Relaxed structures: Pm-3m BaZrO3(110) on R-3m KErS2(10-14)

4 cells of BaZrO3(110) on 3 of KErS2(10-14), with [001] along [20-2-1]; the film is strained by +2.5% and +0.6% in the plane and −0.8% along its normal. The learned potential PET-MAD placed the film on the substrate, for up to three pairs of terminations. DFT then relaxed up to 6 Å on each side of the interface, with the rest of the substrate held and the rest of the film rigid, and the same atoms of each slab alone.

The interface (28 Ba, 21 Er, 21 K, 84 O, 42 S and 28 Zr atoms), relaxed in r2SCAN+rVV10:
224
Lattice="0 8.597 0 -11.9386 0 0 0 0 53.76" pbc="T T F"
K -11.933 6.032 6.901
K -7.953 6.032 6.901
K -3.974 6.032 6.901
S -9.946 8.497 6.898
S -5.966 8.497 6.898
S -1.987 8.497 6.898
Er -7.959 1.643 7.29
Er -3.979 1.643 7.29
Er 0 1.643 7.29
S -9.947 3.563 7.256
S -5.967 3.563 7.256
S -1.988 3.563 7.256
S -7.958 1.759 9.94
S -3.979 1.759 9.94
S 0.001 1.759 9.94
Er -9.949 3.681 10.007
Er -5.97 3.681 10.007
Er -1.99 3.681 10.007
K -9.947 7.913 10.009
K -5.967 7.913 10.009
K -1.988 7.913 10.009
S -7.959 5.531 10.185
S -3.98 5.531 10.185
S 0 5.531 10.185
S -9.949 3.672 12.79
S -5.969 3.672 12.79
S -1.99 3.672 12.79
K -7.959 1.228 12.976
K -3.979 1.228 12.976
K 0 1.228 12.976
Er -7.959 5.527 12.976
Er -3.979 5.527 12.976
Er 0 5.527 12.976
S -9.949 7.382 13.162
S -5.969 7.382 13.162
S -1.99 7.382 13.162
S -7.959 5.514 15.702
S -3.979 5.514 15.702
S 0 5.514 15.702
K -9.949 3.071 15.888
K -5.969 3.071 15.888
K -1.99 3.071 15.888
Er -9.949 7.369 15.888
Er -5.969 7.369 15.888
Er -1.99 7.369 15.888
S -7.959 0.627 16.075
S -3.979 0.627 16.075
S 0 0.627 16.075
S -9.949 7.356 18.615
S -5.969 7.356 18.615
S -1.99 7.356 18.615
Er -7.959 0.614 18.801
Er -3.979 0.614 18.801
Er 0 0.614 18.801
K -7.959 4.913 18.801
K -3.979 4.913 18.801
K 0 4.913 18.801
S -9.949 2.469 18.987
S -5.969 2.469 18.987
S -1.99 2.469 18.987
S -11.926 0.608 21.549
S -3.984 0.609 21.512
S -7.989 0.611 21.56
Er -6.014 2.432 21.695
Er -1.952 2.447 21.701
S -3.99 4.316 21.685
K -6.011 6.775 21.656
K -1.968 6.773 21.695
Er -9.969 2.493 21.816
K -9.955 6.747 21.874
S -7.971 4.303 21.956
S -0.005 4.321 21.977
Er -3.986 4.417 24.216
S -5.859 2.495 24.447
S -2.114 2.5 24.423
K -3.992 0.055 24.526
K -0.111 0.021 24.629
K -7.878 0.047 24.675
S -9.999 2.491 24.683
S -5.875 6.202 24.693
Er -7.86 4.356 24.758
Er -0.172 4.354 24.824
S -2.14 6.174 24.816
S -9.968 6.074 25.272
O -7.223 4.243 26.801
O -0.671 4.264 26.963
O -6.841 0.094 27.091
O -0.77 0.102 27.107
Ba -5.603 2.242 27.899
Ba -5.603 6.502 27.868
Ba -11.393 2.168 28.011
Ba -11.475 6.538 28.004
Zr -2.327 0.074 28.235
O -2.625 2.233 28.192
Zr -2.299 4.357 28.168
Zr -8.337 0.074 28.326
Zr -8.446 4.397 28.315
O -2.485 6.499 28.278
O -8.603 2.194 28.377
O -8.44 6.516 28.433
O -4.297 0.042 29.282
O -4.196 4.386 29.312
O -10.259 0.019 29.355
O -10.257 4.383 29.358
O -7.11 4.316 29.747
O -1.206 4.323 29.775
O -7.209 0.114 29.905
O -1.263 0.113 29.867
Zr -5.418 0.068 31.016
Zr -5.41 4.368 31.007
Zr -11.416 0.064 31.055
O -11.405 2.216 31.08
O -5.412 2.22 31.069
Ba -2.472 2.231 31.095
Zr -11.419 4.364 31.062
O -11.453 6.506 31.091
O -5.455 6.509 31.073
Ba -2.462 6.502 31.082
Ba -8.396 2.221 31.158
Ba -8.383 6.526 31.163
O -9.926 0.065 32.523
O -6.941 0.065 32.523
O -3.956 0.065 32.523
O -0.972 0.065 32.523
O -9.926 4.364 32.523
O -6.941 4.364 32.523
O -3.956 4.364 32.523
O -0.972 4.364 32.523
Zr -8.433 0.065 33.995
Zr -2.464 0.065 33.995
Ba -11.418 2.215 33.995
O -8.433 2.215 33.995
Ba -5.449 2.215 33.995
O -2.464 2.215 33.995
Zr -8.433 4.364 33.995
Zr -2.464 4.364 33.995
Ba -11.418 6.513 33.995
O -8.433 6.513 33.995
Ba -5.449 6.513 33.995
O -2.464 6.513 33.995
O -9.926 0.065 35.466
O -6.941 0.065 35.466
O -3.956 0.065 35.466
O -0.972 0.065 35.466
O -9.926 4.364 35.466
O -6.941 4.364 35.466
O -3.956 4.364 35.466
O -0.972 4.364 35.466
Zr -11.418 0.065 36.938
Zr -5.449 0.065 36.938
O -11.418 2.215 36.938
Ba -8.433 2.215 36.938
O -5.449 2.215 36.938
Ba -2.464 2.215 36.938
Zr -11.418 4.364 36.938
Zr -5.449 4.364 36.938
O -11.418 6.513 36.938
Ba -8.433 6.513 36.938
O -5.449 6.513 36.938
Ba -2.464 6.513 36.938
O -9.926 0.065 38.409
O -6.941 0.065 38.409
O -3.956 0.065 38.409
O -0.972 0.065 38.409
O -9.926 4.364 38.409
O -6.941 4.364 38.409
O -3.956 4.364 38.409
O -0.972 4.364 38.409
Zr -8.433 0.065 39.881
Zr -2.464 0.065 39.881
Ba -11.418 2.215 39.881
O -8.433 2.215 39.881
Ba -5.449 2.215 39.881
O -2.464 2.215 39.881
Zr -8.433 4.364 39.881
Zr -2.464 4.364 39.881
Ba -11.418 6.513 39.881
O -8.433 6.513 39.881
Ba -5.449 6.513 39.881
O -2.464 6.513 39.881
O -9.926 0.065 41.353
O -6.941 0.065 41.353
O -3.956 0.065 41.353
O -0.972 0.065 41.353
O -9.926 4.364 41.353
O -6.941 4.364 41.353
O -3.956 4.364 41.353
O -0.972 4.364 41.353
Zr -11.388 0.068 42.841
Zr -5.418 0.068 42.841
O -11.425 2.216 42.836
Ba -8.427 2.216 42.785
O -5.456 2.216 42.836
Ba -2.457 2.216 42.785
Zr -11.388 4.367 42.841
Zr -5.418 4.367 42.841
O -11.425 6.514 42.836
Ba -8.427 6.515 42.785
O -5.456 6.514 42.836
Ba -2.457 6.515 42.785
O -7.173 0.064 44.063
O -1.204 0.064 44.063
O -7.173 4.363 44.063
O -1.204 4.363 44.063
O -10.143 0.066 44.483
O -4.174 0.066 44.483
O -10.143 4.364 44.483
O -4.174 4.364 44.483
Zr -8.228 0.069 45.709
Zr -2.259 0.069 45.709
Zr -8.228 4.367 45.709
Zr -2.259 4.367 45.709
Ba -11.403 2.219 45.825
O -8.568 2.216 45.78
Ba -5.433 2.219 45.825
O -2.599 2.216 45.78
Ba -11.403 6.517 45.825
O -8.568 6.514 45.78
Ba -5.433 6.517 45.825
O -2.599 6.514 45.78
O -6.645 0.066 46.791
O -0.676 0.066 46.791
O -6.645 4.364 46.791
O -0.676 4.364 46.791

The strained slab of Pm-3m BaZrO3(110) alone (28 Ba, 84 O and 28 Zr atoms), relaxed in r2SCAN+rVV10:
140
Lattice="0 8.597 0 -11.9386 0 0 0 0 33.6" pbc="T T F"
O -6.689 0.071 6.95
O -0.719 0.071 6.95
O -6.689 4.369 6.95
O -0.719 4.369 6.951
Ba -11.432 2.221 7.905
Ba -5.463 2.221 7.905
Ba -11.433 6.519 7.903
Ba -5.463 6.519 7.904
Zr -8.263 0.071 8.041
Zr -2.293 0.071 8.042
O -8.591 2.22 7.979
O -2.622 2.22 7.979
Zr -8.263 4.369 8.041
Zr -2.293 4.369 8.042
O -8.589 6.518 7.981
O -2.62 6.519 7.981
O -10.176 0.07 9.252
O -4.207 0.07 9.252
O -10.176 4.369 9.252
O -4.207 4.369 9.252
O -7.198 0.072 9.681
O -1.229 0.072 9.682
O -7.198 4.367 9.681
O -1.229 4.367 9.682
Zr -11.413 0.071 10.9
Zr -5.444 0.071 10.9
O -11.447 2.219 10.907
O -5.478 2.219 10.907
Zr -11.413 4.37 10.9
Zr -5.444 4.37 10.9
O -11.449 6.518 10.907
O -5.48 6.518 10.906
Ba -8.447 2.22 10.959
Ba -2.477 2.22 10.959
Ba -8.446 6.519 10.958
Ba -2.476 6.519 10.958
O -9.949 0.07 12.386
O -6.964 0.07 12.386
O -3.98 0.07 12.386
O -0.995 0.07 12.386
O -9.949 4.369 12.386
O -6.964 4.369 12.386
O -3.98 4.369 12.386
O -0.995 4.369 12.386
Zr -8.457 0.07 13.857
Zr -2.487 0.07 13.857
Ba -11.441 2.219 13.857
O -8.457 2.219 13.857
Ba -5.472 2.219 13.857
O -2.487 2.219 13.857
Zr -8.457 4.369 13.857
Zr -2.487 4.369 13.857
Ba -11.441 6.518 13.857
O -8.457 6.518 13.857
Ba -5.472 6.518 13.857
O -2.487 6.518 13.857
O -9.949 0.07 15.329
O -6.964 0.07 15.329
O -3.98 0.07 15.329
O -0.995 0.07 15.329
O -9.949 4.369 15.329
O -6.964 4.369 15.329
O -3.98 4.369 15.329
O -0.995 4.369 15.329
Zr -11.441 0.07 16.801
Zr -5.472 0.07 16.801
O -11.441 2.219 16.801
Ba -8.457 2.219 16.801
O -5.472 2.219 16.801
Ba -2.487 2.219 16.801
Zr -11.441 4.369 16.801
Zr -5.472 4.369 16.801
O -11.441 6.518 16.801
Ba -8.457 6.518 16.801
O -5.472 6.518 16.801
Ba -2.487 6.518 16.801
O -9.949 0.07 18.272
O -6.964 0.07 18.272
O -3.98 0.07 18.272
O -0.995 0.07 18.272
O -9.949 4.369 18.272
O -6.964 4.369 18.272
O -3.98 4.369 18.272
O -0.995 4.369 18.272
Zr -8.457 0.07 19.744
Zr -2.487 0.07 19.744
Ba -11.441 2.219 19.744
O -8.457 2.219 19.744
Ba -5.472 2.219 19.744
O -2.487 2.219 19.744
Zr -8.457 4.369 19.744
Zr -2.487 4.369 19.744
Ba -11.441 6.518 19.744
O -8.457 6.518 19.744
Ba -5.472 6.518 19.744
O -2.487 6.518 19.744
O -9.949 0.07 21.215
O -6.964 0.07 21.215
O -3.98 0.07 21.215
O -0.995 0.07 21.215
O -9.949 4.369 21.215
O -6.964 4.369 21.215
O -3.98 4.369 21.215
O -0.995 4.369 21.215
Ba -8.45 2.221 22.648
Ba -2.481 2.221 22.648
Ba -8.45 6.52 22.648
Ba -2.481 6.52 22.648
Zr -11.411 0.073 22.704
Zr -5.442 0.073 22.704
O -11.449 2.22 22.699
O -5.48 2.22 22.699
Zr -11.411 4.372 22.704
Zr -5.442 4.372 22.704
O -11.449 6.519 22.699
O -5.48 6.519 22.699
O -7.197 0.069 23.926
O -1.227 0.069 23.926
O -7.197 4.368 23.926
O -1.227 4.368 23.926
O -10.167 0.07 24.346
O -4.198 0.07 24.346
O -10.167 4.369 24.346
O -4.198 4.369 24.346
Zr -8.252 0.073 25.572
Zr -2.283 0.073 25.572
O -8.592 2.22 25.643
O -2.622 2.22 25.643
Zr -8.252 4.372 25.572
Zr -2.283 4.372 25.572
O -8.592 6.519 25.643
O -2.622 6.519 25.643
Ba -11.426 2.224 25.688
Ba -5.457 2.224 25.688
Ba -11.426 6.522 25.688
Ba -5.457 6.522 25.688
O -6.668 0.07 26.654
O -0.699 0.07 26.654
O -6.668 4.369 26.654
O -0.699 4.369 26.654
